Relaxed structures from a DFT study of randomly placed Si vacancies in ZrSi2 (Cmcm); 11.8 per 100 lattice sites, or 18% of the Si sites

They can include metastable forms, forms that only their symmetry keeps from distorting, and reference structures, such as a clean host or a free molecule. Many lattices were held, and may come from another functional. Learned potentials proposed many of the starting structures, and made any amorphous part.

A periodic cell (112 Si and 68 Zr atoms), relaxed in PBEsol with the lattice free:
180
Lattice="-0.0073 -14.3576 -0.0129 3.6505 -0.0103 -14.5572 14.6351 0.01 3.6475" pbc="T T T"
Zr 3.605 -12.917 -13.7
Si 3.632 -3.59 -13.651
Si 5.469 -10.795 -13.618
Si 3.624 -7.949 -13.612
Zr 5.451 -5.691 -13.579
Si 7.358 -3.631 -13.602
Si 5.405 -13.705 -11.888
Si 3.637 -10.813 -11.851
Si 7.279 -10.793 -11.855
Zr 9.099 -8.725 -11.852
Si 5.472 -3.553 -11.853
Zr 3.608 -1.459 -11.855
Si 12.809 -13.751 -11.757
Si 9.112 -13.56 -11.842
Si 10.979 -10.792 -11.842
Zr 5.452 -8.676 -11.828
Zr 12.85 -8.679 -11.804
Si 7.345 -6.439 -11.798
Si 14.604 -6.435 -11.814
Si 9.147 -3.607 -11.809
Si 12.791 -3.599 -11.822
Zr 7.327 -1.471 -11.832
Zr 10.943 -1.459 -11.841
Zr 14.644 -1.505 -11.801
Si 3.585 -6.576 -11.7
Si 3.655 -3.579 -10.16
Si 10.951 -7.856 -10.105
Zr 3.597 -12.892 -9.983
Zr 7.206 -12.891 -10.029
Zr 10.984 -12.892 -10.028
Zr 14.675 -12.896 -10.045
Si 5.423 -10.761 -10
Si 12.808 -10.784 -10.014
Si 16.459 -10.771 -9.962
Si 7.276 -7.999 -9.986
Zr 9.176 -5.705 -9.98
Zr 12.789 -5.732 -10
Zr 16.454 -5.711 -9.996
Zr 5.499 -5.649 -10.037
Si 7.336 -3.597 -10.014
Si 11.014 -3.583 -9.985
Si 14.601 -3.609 -9.964
Si 5.449 -0.839 -10.016
Si 9.162 -0.78 -9.998
Si 14.665 -7.822 -9.875
Si 16.428 -0.658 -9.948
Si 12.856 -13.822 -8.329
Si 3.65 -6.516 -8.301
Si 16.525 -3.597 -8.254
Si 5.401 -13.657 -8.186
Si 9.109 -13.549 -8.211
Si 7.287 -10.779 -8.203
Si 11.006 -10.798 -8.213
Si 14.611 -10.806 -8.241
Zr 5.442 -8.653 -8.164
Zr 9.166 -8.704 -8.169
Zr 12.781 -8.694 -8.238
Si 11.011 -6.487 -8.181
Si 7.317 -6.36 -8.193
Si 9.131 -3.593 -8.196
Si 12.803 -3.603 -8.207
Zr 3.599 -1.618 -8.214
Zr 7.329 -1.49 -8.197
Zr 10.976 -1.473 -8.159
Si 3.642 -10.779 -8.144
Zr 16.442 -8.723 -8.12
Zr 14.661 -1.543 -8.146
Zr 14.657 -12.935 -6.466
Zr 1.806 -5.642 -6.471
Si 1.795 -0.601 -6.499
Zr 7.267 -12.913 -6.37
Zr 11.015 -12.916 -6.438
Si 1.798 -10.753 -6.411
Si 5.509 -10.77 -6.374
Si 9.152 -10.822 -6.382
Si 12.818 -10.815 -6.385
Si 7.307 -7.959 -6.38
Si 3.646 -7.843 -6.362
Zr 5.453 -5.674 -6.388
Zr 9.187 -5.715 -6.377
Zr 12.78 -5.655 -6.35
Si 5.44 -0.908 -6.375
Zr 3.626 -12.888 -6.343
Si 11.047 -8.027 -6.34
Zr 16.483 -5.595 -6.343
Si 3.629 -3.572 -6.257
Si 7.317 -3.59 -6.327
Si 10.97 -3.563 -6.33
Si 9.119 -0.777 -6.349
Si 12.819 -0.622 -6.293
Si 16.46 -0.57 -6.312
Si 14.876 -10.799 -4.828
Si 11.017 -10.815 -4.651
Si 14.64 -6.577 -4.705
Si 1.738 -13.6 -4.591
Zr 9.145 -8.706 -4.588
Zr 12.889 -8.738 -4.551
Zr 1.853 -8.63 -4.572
Si 1.758 -3.562 -4.61
Si 5.452 -3.576 -4.645
Si 9.128 -3.587 -4.57
Si 5.449 -13.647 -4.548
Si 9.179 -13.528 -4.53
Si 3.641 -10.766 -4.541
Si 7.303 -10.786 -4.536
Zr 5.454 -8.623 -4.534
Zr 16.49 -8.639 -4.507
Si 7.318 -6.357 -4.544
Si 10.999 -6.446 -4.537
Si 3.586 -6.235 -4.535
Si 12.773 -3.558 -4.532
Zr 3.599 -1.472 -4.536
Zr 7.295 -1.49 -4.519
Zr 10.979 -1.437 -4.543
Zr 14.563 -1.434 -4.5
Zr 3.589 -12.888 -2.75
Zr 14.595 -12.79 -2.835
Si 1.798 -10.754 -2.752
Zr 12.85 -5.709 -2.777
Si 11.028 -3.581 -2.757
Zr 7.285 -12.895 -2.736
Zr 10.982 -12.736 -2.7
Si 5.486 -10.771 -2.712
Si 10.973 -8.054 -2.737
Si 7.346 -7.968 -2.739
Si 3.645 -7.795 -2.703
Si 14.664 -7.773 -2.672
Zr 9.199 -5.659 -2.739
Zr 1.79 -5.588 -2.696
Zr 5.498 -5.57 -2.712
Si 14.627 -3.533 -2.693
Si 1.756 -0.854 -2.721
Si 9.141 -0.814 -2.701
Si 12.753 -0.37 -2.673
Si 5.445 -0.644 -2.611
Zr 14.551 -1.399 -0.968
Si 9.144 -13.566 -0.942
Si 3.653 -10.784 -0.918
Si 7.295 -10.796 -0.907
Si 14.641 -10.797 -0.902
Zr 9.132 -8.687 -0.875
Zr 12.824 -8.691 -0.909
Zr 1.799 -8.63 -0.931
Zr 5.492 -8.619 -0.898
Si 7.347 -6.363 -0.915
Si 11.02 -6.405 -0.943
Si 3.641 -6.172 -0.874
Si 12.848 -3.6 -0.929
Zr 3.636 -1.631 -0.937
Zr 7.287 -1.514 -0.857
Zr 11.019 -1.503 -0.942
Si 1.849 -13.847 -0.822
Si 10.978 -10.775 -0.816
Si 5.509 -3.644 -0.764
Si 14.641 -7.706 0.798
Si 5.432 -0.669 0.829
Zr 3.639 -12.89 0.886
Zr 7.342 -12.916 0.927
Zr 10.942 -12.89 0.943
Si 5.508 -10.793 0.874
Si 9.131 -10.784 0.927
Si 12.81 -10.803 0.872
Si 10.99 -7.971 0.894
Si 3.621 -7.934 0.885
Zr 9.188 -5.664 0.904
Zr 12.783 -5.706 0.925
Si 11.004 -3.565 0.914
Si 14.557 -3.544 0.872
Si 9.189 -0.801 0.901
Zr 14.681 -12.88 0.962
Si 7.353 -7.782 1.014
Zr 5.523 -5.75 0.984
Si 7.308 -3.608 0.962
Si 12.803 -13.79 2.594
Si 10.981 -10.785 2.729
Si 14.649 -10.779 2.73
Zr 12.823 -8.657 2.739
Si 14.637 -6.351 2.743
Si 12.779 -3.602 2.69
Zr 14.566 -1.52 2.735

A periodic cell (112 Si and 68 Zr atoms), relaxed in PBEsol with the lattice free:
180
Lattice="3.6713 -0.0186 -14.5498 14.7535 0.0236 3.654 -0.0118 -14.2626 3.6139" pbc="T T T"
Si 5.498 -0.657 -13.722
Si 7.362 -6.565 -11.945
Zr 3.659 -1.483 -11.851
Zr 11.065 -1.452 -11.857
Zr 5.506 -8.61 -11.812
Si 3.671 -6.304 -11.828
Si 9.201 -3.571 -11.825
Zr 7.345 -1.491 -11.842
Zr 9.182 -5.69 -10.051
Si 16.593 -0.793 -10.054
Si 9.198 -0.598 -10.112
Zr 3.673 -12.763 -10
Zr 7.276 -12.809 -10.021
Si 5.529 -10.698 -9.986
Si 7.359 -7.974 -10.02
Si 3.663 -7.895 -9.992
Zr 5.583 -5.68 -10.039
Zr 12.848 -5.663 -10.032
Si 3.678 -3.594 -10.04
Si 7.377 -3.564 -9.979
Si 11.023 -3.579 -10.035
Si 5.495 -0.882 -9.981
Si 12.935 -0.86 -10.002
Si 11.04 -7.799 -9.923
Si 14.801 -10.644 -8.279
Si 5.514 -13.535 -8.19
Si 12.878 -13.453 -8.181
Si 3.647 -10.695 -8.212
Si 7.335 -10.737 -8.217
Zr 9.177 -8.676 -8.214
Zr 5.51 -8.59 -8.171
Zr 12.856 -8.586 -8.156
Si 7.409 -6.38 -8.197
Si 14.686 -6.357 -8.214
Si 3.678 -6.2 -8.194
Si 5.544 -3.575 -8.243
Si 9.224 -3.598 -8.216
Zr 3.672 -1.558 -8.164
Zr 7.391 -1.455 -8.173
Zr 11.034 -1.478 -8.202
Zr 14.792 -1.492 -8.169
Si 11.093 -10.702 -8.112
Zr 16.558 -8.58 -8.139
Si 16.644 -3.563 -8.132
Zr 3.657 -12.828 -6.404
Zr 7.306 -12.83 -6.367
Zr 14.778 -12.809 -6.374
Si 5.507 -10.733 -6.383
Si 9.196 -10.728 -6.37
Si 7.395 -7.924 -6.37
Si 3.67 -7.846 -6.388
Zr 5.567 -5.636 -6.368
Zr 16.569 -5.645 -6.355
Si 11.028 -3.566 -6.353
Si 14.695 -3.533 -6.362
Si 1.837 -0.564 -6.406
Zr 11.043 -12.813 -6.336
Si 16.518 -10.668 -6.341
Si 14.695 -7.888 -6.348
Zr 9.188 -5.65 -6.344
Zr 12.894 -5.613 -6.336
Si 7.357 -3.552 -6.35
Si 5.471 -0.889 -6.328
Si 9.219 -0.736 -6.336
Si 12.911 -0.744 -6.349
Si 16.61 -0.707 -6.269
Si 11.062 -6.539 -4.663
Si 9.181 -13.468 -4.566
Si 12.937 -13.491 -4.57
Si 16.578 -13.533 -4.555
Si 3.653 -10.724 -4.569
Zr 1.841 -8.564 -4.567
Zr 5.503 -8.634 -4.582
Zr 9.211 -8.614 -4.579
Si 3.641 -6.312 -4.559
Si 9.226 -3.561 -4.559
Si 12.897 -3.536 -4.57
Si 5.425 -13.528 -4.519
Si 7.385 -10.714 -4.542
Si 11.044 -10.69 -4.528
Si 14.77 -10.736 -4.504
Zr 12.955 -8.626 -4.503
Zr 16.553 -8.556 -4.499
Si 7.353 -6.399 -4.512
Si 14.741 -6.26 -4.533
Si 1.787 -3.584 -4.487
Si 5.487 -3.531 -4.547
Zr 3.582 -1.468 -4.501
Zr 7.384 -1.437 -4.513
Zr 11.048 -1.425 -4.53
Zr 14.732 -1.437 -4.508
Zr 3.545 -12.781 -2.761
Zr 11.07 -12.807 -2.791
Si 1.793 -10.684 -2.786
Si 9.204 -10.722 -2.759
Si 12.938 -10.749 -2.766
Si 11.058 -7.988 -2.753
Zr 12.833 -5.659 -2.768
Si 12.886 -0.472 -2.835
Zr 14.754 -12.859 -2.663
Zr 7.329 -12.804 -2.738
Si 16.564 -10.7 -2.681
Si 7.358 -8.094 -2.741
Si 3.703 -7.973 -2.715
Zr 1.86 -5.711 -2.664
Zr 5.497 -5.678 -2.702
Zr 9.246 -5.681 -2.736
Zr 16.561 -5.561 -2.722
Si 3.656 -3.568 -2.73
Si 7.341 -3.556 -2.738
Si 11.052 -3.543 -2.724
Si 14.669 -3.533 -2.694
Si 5.465 -0.755 -2.746
Si 9.233 -0.636 -2.68
Si 14.735 -7.658 -2.614
Si 5.385 -13.449 -0.964
Si 9.252 -13.344 -0.913
Si 7.402 -10.711 -0.906
Si 14.81 -10.723 -0.909
Zr 5.552 -8.678 -0.915
Zr 9.215 -8.653 -0.9
Zr 12.922 -8.677 -0.948
Zr 1.822 -8.635 -0.932
Si 7.382 -6.446 -0.945
Si 11.106 -6.449 -0.896
Si 1.858 -3.553 -0.905
Si 5.497 -3.552 -0.884
Si 12.937 -3.561 -0.921
Si 9.224 -3.546 -0.922
Zr 3.679 -1.439 -0.904
Zr 7.337 -1.432 -0.902
Zr 11.099 -1.417 -0.921
Zr 14.748 -1.405 -0.938
Si 3.705 -6.611 -0.778
Zr 3.593 -12.824 0.918
Zr 7.28 -12.812 0.887
Zr 14.834 -12.791 0.88
Zr 11.05 -12.628 0.917
Si 9.059 -10.735 0.929
Si 7.337 -7.979 0.897
Si 14.722 -7.821 0.857
Zr 5.573 -5.669 0.901
Zr 9.23 -5.694 0.892
Zr 12.891 -5.683 0.908
Zr 1.817 -5.643 0.861
Si 3.723 -3.552 0.879
Si 11.064 -3.57 0.905
Si 14.745 -3.555 0.883
Si 7.398 -3.544 0.92
Si 9.244 -0.658 0.861
Si 12.937 -0.725 0.899
Si 1.73 -10.738 1.027
Si 5.436 -10.707 0.951
Si 11.104 -8.041 0.952
Si 5.505 -0.558 1.018
Si 5.453 -13.429 2.734
Si 12.931 -13.365 2.7
Si 9.207 -13.211 2.702
Si 14.93 -10.765 2.74
Si 3.61 -10.707 2.673
Si 7.345 -10.71 2.696
Zr 5.529 -8.62 2.738
Si 7.383 -6.379 2.724
Si 14.709 -6.404 2.736
Si 9.231 -3.56 2.717
Si 12.952 -3.535 2.726
Zr 11.076 -1.457 2.674
Zr 14.796 -1.419 2.686
Zr 12.978 -8.74 2.763
Zr 9.176 -8.626 2.753
Si 11.069 -6.369 2.75
Zr 14.981 -12.938 4.416
Zr 11.055 -12.702 4.527
Si 11.076 -8.045 4.549
Zr 12.903 -5.642 4.547
Si 14.703 -3.521 4.512
Zr 7.343 -12.747 4.552
Si 9.174 -10.666 4.633
Si 14.766 -7.938 4.585
Si 13.001 -13.35 6.288

A periodic cell (112 Si and 68 Zr atoms), relaxed in PBEsol with the lattice free:
180
Lattice="3.7025 -0.0431 -14.4811 -14.6331 0.0278 -3.5762 -3.6979 14.3152 0.0451" pbc="T T T"
Zr -12.737 8.65 -17.153
Si -10.901 6.533 -17.055
Zr -11.263 12.977 -15.588
Si -13.047 10.813 -15.523
Zr -7.413 12.682 -15.463
Si -5.562 0.659 -15.447
Si -7.388 3.51 -15.419
Si -3.648 3.502 -15.422
Zr -1.836 5.617 -15.394
Zr -5.469 5.651 -15.37
Zr -14.634 13.061 -15.392
Si -1.833 0.488 -15.261
Si -10.955 3.607 -15.251
Zr -12.759 5.707 -15.314
Zr -9.137 5.687 -15.302
Si -3.629 7.919 -15.343
Si -7.355 8.025 -15.342
Si -5.438 10.709 -15.317
Zr -3.663 12.813 -15.277
Si -10.674 10.289 -15.029
Zr -7.27 1.434 -13.571
Zr -3.708 1.402 -13.612
Zr 0.132 1.376 -13.624
Si -5.481 3.538 -13.583
Si -12.816 3.589 -13.58
Si -9.051 3.563 -13.576
Si -0.019 6.329 -13.563
Zr -12.684 8.753 -13.587
Si -3.615 10.741 -13.556
Si -14.592 10.841 -13.569
Si -9.224 13.373 -13.633
Si -12.846 13.712 -13.56
Zr -10.926 1.541 -13.489
Si 1.781 3.524 -13.527
Si -3.615 6.305 -13.54
Si -7.314 6.398 -13.533
Si -10.931 6.641 -13.474
Zr -5.481 8.583 -13.493
Zr -1.82 8.625 -13.543
Zr -9.116 8.651 -13.476
Si -7.265 10.718 -13.531
Si -1.753 0.64 -11.92
Si 2.056 0.925 -11.882
Si -1.687 10.823 -11.886
Si -5.464 0.671 -11.771
Si -3.631 3.522 -11.775
Si 0.027 3.53 -11.775
Si 0.067 7.927 -11.759
Si -5.473 10.765 -11.753
Zr -7.296 12.853 -11.779
Zr -3.553 12.885 -11.784
Si -9.117 0.881 -11.714
Si -12.734 0.994 -11.656
Si -7.28 3.524 -11.712
Zr -12.73 5.642 -11.745
Zr -9.137 5.599 -11.705
Zr -5.478 5.642 -11.743
Zr -1.812 5.639 -11.709
Si -14.524 7.885 -11.708
Si -3.609 7.901 -11.732
Si -9.119 10.728 -11.691
Zr -11.019 12.81 -11.733
Zr -14.638 12.889 -11.666
Si -7.344 7.71 -11.596
Si -12.825 10.721 -11.649
Zr -3.588 1.421 -9.955
Zr 0.035 1.444 -9.981
Si -3.594 10.782 -9.973
Si -5.449 13.536 -9.951
Zr -7.225 1.394 -9.918
Si -8.966 3.53 -9.856
Si -1.782 3.523 -9.934
Si -5.436 3.55 -9.938
Si -14.579 6.209 -9.889
Si -3.676 6.341 -9.919
Si 0.049 6.327 -9.944
Si -10.933 6.404 -9.904
Zr -12.79 8.579 -9.876
Zr -9.19 8.631 -9.935
Zr -5.442 8.644 -9.912
Zr -1.759 8.655 -9.935
Si -14.599 10.743 -9.885
Si -10.992 10.719 -9.936
Si -7.305 10.747 -9.946
Si -9.129 13.386 -9.895
Si -12.81 13.622 -9.866
Si -1.796 13.689 -9.924
Zr -10.866 1.597 -9.802
Si -16.409 13.705 -9.796
Si -7.35 7.681 -8.242
Si -5.392 0.738 -8.118
Si -1.745 0.785 -8.092
Si -7.245 3.513 -8.114
Si -3.632 3.539 -8.079
Zr -9.121 5.568 -8.067
Zr -5.491 5.649 -8.09
Zr -1.808 5.645 -8.136
Si -14.6 7.786 -8.09
Si -10.942 7.894 -8.075
Si -3.619 7.899 -8.109
Si -12.781 10.736 -8.074
Si -5.466 10.731 -8.118
Si -1.813 10.738 -8.105
Zr -11.007 12.841 -8.069
Zr -7.241 12.828 -8.08
Zr -3.611 12.865 -8.095
Si 0.06 3.534 -8.044
Zr -12.79 5.478 -8.03
Zr -14.6 12.829 -8.047
Si -9.12 0.614 -7.948
Si -12.636 0.722 -7.81
Zr -10.784 2.08 -6.418
Zr -7.238 1.44 -6.302
Si -1.746 3.536 -6.291
Si -5.479 3.551 -6.286
Si -14.632 6.237 -6.255
Si -10.962 6.321 -6.287
Si -3.638 6.266 -6.295
Zr -12.825 8.624 -6.296
Zr -9.118 8.647 -6.321
Zr -5.497 8.6 -6.346
Zr -1.788 8.578 -6.315
Si -11.004 10.747 -6.25
Si -3.642 10.735 -6.286
Si -14.662 10.772 -6.257
Si -9.126 13.508 -6.252
Zr -3.58 1.467 -6.248
Zr 0.081 1.469 -6.19
Si -7.345 6.533 -6.191
Si -7.303 10.735 -6.237
Si -5.433 13.564 -6.213
Si -13.005 3.588 -5.997
Si -9.282 0.589 -4.773
Zr -15.01 12.984 -4.656
Si -16.532 10.681 -4.557
Si -5.432 0.81 -4.454
Si -7.337 3.534 -4.491
Zr -9.207 5.626 -4.452
Zr -5.511 5.635 -4.483
Zr -1.816 5.557 -4.454
Si -14.643 7.949 -4.484
Si -3.696 7.877 -4.516
Si -10.956 8.006 -4.467
Si -5.516 10.712 -4.49
Si -1.83 10.715 -4.475
Si -12.87 10.829 -4.533
Si -9.085 10.76 -4.479
Zr -11.021 12.862 -4.504
Zr -12.812 5.851 -4.44
Zr -3.588 12.836 -4.421
Zr -7.257 12.863 -4.41
Si -1.713 0.765 -4.311
Si -0.114 3.388 -4.232
Si -11.245 3.681 -4.195
Zr -13.949 3.108 -3.386
Si -17.108 14.242 -3.272
Si -14.754 10.895 -2.889
Zr -11.088 1.426 -2.803
Si -7.348 6.593 -2.795
Zr -1.815 8.539 -2.751
Si -12.991 13.462 -2.828
Zr -7.391 1.388 -2.713
Si -9.167 3.537 -2.679
Si -5.525 3.492 -2.692
Si -3.66 6.323 -2.66
Zr -5.494 8.629 -2.698
Zr -9.155 8.674 -2.654
Si -3.678 10.665 -2.721
Si -9.197 13.448 -2.657
Zr -3.63 1.392 -2.572
Si -11.019 6.449 -2.642
Zr -12.9 8.804 -2.638
Si -7.335 10.751 -2.636
Si -5.389 13.422 -2.415
Zr 0.179 1.143 -2.316
Si -1.431 3.324 -2.048
Si -3.659 3.562 -0.938
Si -3.687 8.027 -0.88
Zr -1.821 5.706 -0.804
Zr -4.166 11.992 -0.367
